Relaxed surfaces of WNb5Li6OF35 (P1)

Miller indices refer to the conventional cell with roughly a = 8.6 Å, b = 8.6 Å, c = 9.6 Å, alpha = 98.7°, beta = 72.7°, gamma = 120.0°. A slab's termination, or an adsorbate's site, needn't be the most stable one. Unless it was free, the lattice is the bulk crystal's, which may come from another functional.

A (001) slab (70 F, 12 Li, 10 Nb, 2 O and 2 W atoms), relaxed in r2SCAN+rVV10 with the first 42 atoms held:
96
Lattice="8.5775 0 0 -4.2854 7.4321 0 0 0 30.7047" pbc="T T F"
F 2.894 1.495 11.881
F -0.053 1.673 11.864
F 5.829 1.685 11.869
F -1.41 4.004 11.871
F 1.548 4.144 11.875
F 4.236 4.149 11.863
F 2.899 6.483 11.874
F -2.712 6.641 11.884
F -0.056 6.63 11.857
Nb -1.398 2.45 13.133
Nb 2.891 4.928 13.134
W 2.806 0.022 13.176
F 4.27 0.737 14.04
F -1.371 5.832 14.045
O 1.579 0.738 14.102
F 7.174 0.861 14.08
F -0.024 3.247 14.08
F 5.81 3.242 14.093
F 2.904 3.338 14.082
F 1.532 5.72 14.103
F 4.281 5.707 14.076
F 5.749 1.545 16.607
F 0.09 1.649 16.614
F 2.849 1.64 16.614
F 1.473 4.02 16.602
F -1.448 4.123 16.617
F 4.384 4.126 16.613
F -2.814 6.5 16.615
F 0.092 6.611 16.605
F 2.845 6.597 16.61
Nb 1.472 2.436 17.557
Nb -2.822 4.917 17.57
Nb 1.472 7.391 17.561
F 4.412 0.736 18.836
F 7.098 0.745 18.818
F 1.462 0.886 18.825
F 0.124 3.218 18.822
F 2.808 3.22 18.826
F 5.761 3.354 18.83
F -1.467 5.691 18.832
F 4.419 5.689 18.836
F 1.46 5.836 18.817
F 2.865 1.559 7.471
F -0.043 1.666 7.47
F 5.799 1.67 7.465
F -1.412 4.034 7.464
F 1.51 4.147 7.475
F 4.242 4.146 7.48
F 2.877 6.513 7.475
F -2.783 6.631 7.471
F -0.046 6.624 7.469
Nb -1.411 2.457 8.413
Nb 2.874 4.937 8.424
Nb -1.411 7.412 8.418
F 1.529 0.758 9.679
F 4.218 0.767 9.66
F 7.158 0.906 9.666
F -0.072 3.239 9.667
F 5.817 3.237 9.662
F 2.878 3.375 9.672
F 1.537 5.709 9.677
F 4.229 5.713 9.673
F -1.421 5.856 9.661
Li 1.426 2.476 10.739
Li 4.331 2.458 10.747
Li -2.829 4.913 10.747
Li 4.282 7.422 10.739
Li 0.011 4.982 10.823
Li 1.405 7.395 10.822
Li -1.362 2.437 19.902
Li 4.308 2.454 19.899
Li 0.054 4.892 19.907
Li -1.413 7.402 19.896
Li 2.893 4.961 19.98
Li 4.286 7.373 19.984
F 5.772 1.466 21.042
F 2.833 1.649 21.024
F 0.135 1.665 21.026
F 1.472 3.98 21.028
F -1.455 4.126 21.019
F 4.431 4.122 21.032
F -2.797 6.46 21.033
F 0.174 6.625 21.042
F 2.829 6.607 21.011
Nb 1.485 2.428 22.277
Nb -2.802 4.904 22.277
W 1.406 7.429 22.321
F 7.158 0.702 23.162
F 1.485 0.844 23.214
F 0.127 3.211 23.242
F 2.856 3.218 23.216
F 5.796 3.316 23.21
F -1.416 5.678 23.211
F 1.529 5.807 23.162
O 4.488 0.691 23.265
F 4.427 5.683 23.253

A (001) slab (105 F, 18 Li, 15 Nb, 3 O and 3 W atoms), relaxed in r2SCAN+rVV10 with the first 48 atoms held:
144
Lattice="8.5775 0 0 -4.2854 7.4321 0 0 0 39.9164" pbc="T T F"
F 5.749 1.545 16.607
F 0.09 1.649 16.614
F 2.849 1.64 16.614
F 1.473 4.02 16.602
F -1.448 4.123 16.617
F 4.384 4.126 16.613
F -2.814 6.5 16.615
F 0.092 6.611 16.605
F 2.845 6.597 16.61
Nb 1.472 2.436 17.557
Nb -2.822 4.917 17.57
Nb 1.472 7.391 17.561
F 4.412 0.736 18.836
F 7.098 0.745 18.818
F 1.462 0.886 18.825
F 0.124 3.218 18.822
F 2.808 3.22 18.826
F 5.761 3.354 18.83
F -1.467 5.691 18.832
F 4.419 5.689 18.836
F 1.46 5.836 18.817
Li -1.363 2.437 19.93
Li 4.307 2.455 19.923
Li 0.053 4.892 19.933
Li -1.415 7.4 19.923
Li 2.893 4.961 20.012
Li 4.287 7.375 20.012
F 5.777 1.473 21.093
F 0.134 1.663 21.08
F 2.829 1.652 21.076
F 1.472 3.982 21.082
F -1.459 4.127 21.075
F 4.431 4.122 21.087
F -2.796 6.461 21.085
F 0.17 6.619 21.095
F 2.826 6.608 21.068
Nb 1.484 2.428 22.345
Nb -2.804 4.906 22.346
W 5.689 0 22.388
O 4.461 0.716 23.314
F 7.152 0.715 23.252
F 1.479 0.839 23.292
F 0.115 3.22 23.305
F 2.859 3.225 23.292
F 5.786 3.316 23.293
F -1.414 5.685 23.288
F 4.415 5.698 23.315
F 1.511 5.81 23.257
F 2.864 1.56 7.622
F -0.043 1.665 7.622
F 5.798 1.669 7.616
F -1.413 4.034 7.615
F 1.509 4.146 7.626
F 4.242 4.146 7.632
F 2.876 6.513 7.625
F -2.785 6.631 7.622
F -0.047 6.623 7.619
Nb -1.412 2.456 8.564
Nb 2.872 4.937 8.575
Nb -1.412 7.412 8.568
F 1.527 0.758 9.827
F 4.217 0.766 9.81
F 7.156 0.906 9.818
F -0.074 3.239 9.818
F 5.815 3.237 9.812
F 2.876 3.375 9.823
F 1.535 5.71 9.827
F 4.227 5.714 9.823
F -1.422 5.856 9.81
Li 1.424 2.476 10.888
Li 4.329 2.458 10.896
Li -2.831 4.914 10.895
Li 4.279 7.422 10.888
Li 0.009 4.984 10.975
Li 1.401 7.395 10.974
F 2.893 1.488 12.025
F -0.057 1.673 12.014
F 5.826 1.687 12.017
F -1.413 4.002 12.018
F 1.546 4.146 12.022
F 4.234 4.15 12.01
F 2.897 6.482 12.021
F -2.71 6.645 12.027
F -0.06 6.631 12.006
W 2.801 0.023 13.309
Nb -1.402 2.451 13.269
Nb 2.889 4.928 13.268
O 1.585 0.735 14.223
F 4.262 0.731 14.156
F 7.166 0.862 14.199
F -0.025 3.244 14.199
F 5.811 3.247 14.216
F 2.901 3.336 14.195
F 1.531 5.719 14.222
F 4.279 5.704 14.196
F -1.378 5.837 14.159
F 0.049 1.522 25.697
F 2.966 1.63 25.704
F 5.728 1.619 25.711
F 4.352 3.998 25.696
F -1.32 4.105 25.706
F 1.426 4.096 25.708
F 0.067 6.475 25.705
F -2.858 6.574 25.704
F 2.967 6.593 25.696
Nb 4.348 2.414 26.634
Nb 0.054 4.893 26.645
Nb -4.23 7.37 26.638
F 1.394 0.725 27.882
F 7.288 0.714 27.899
F 4.337 0.864 27.889
F 3 3.196 27.884
F 5.682 3.197 27.892
F 0.058 3.332 27.893
F -1.28 5.667 27.898
F 1.408 5.668 27.894
F 4.333 5.815 27.88
Li -1.395 2.432 28.96
Li 1.512 2.415 28.966
Li -2.81 4.94 29.045
Li 2.928 4.871 28.966
Li -1.418 7.351 29.044
Li 1.461 7.38 28.957
F 0.067 1.446 30.104
F 3.008 1.643 30.087
F 5.707 1.627 30.085
F 4.346 3.959 30.089
F -1.273 4.102 30.094
F 1.419 4.105 30.08
F 0.078 6.439 30.094
F -2.876 6.586 30.073
F 3.047 6.604 30.104
Nb 4.359 2.407 31.338
Nb 0.072 4.884 31.339
W 4.278 7.409 31.383
F 1.452 0.682 32.223
F 4.401 5.787 32.224
O 7.36 0.672 32.327
F 4.356 0.823 32.276
F 3.001 3.191 32.302
F 5.73 3.197 32.277
F 0.093 3.296 32.272
F -1.276 5.663 32.314
F 1.458 5.659 32.272
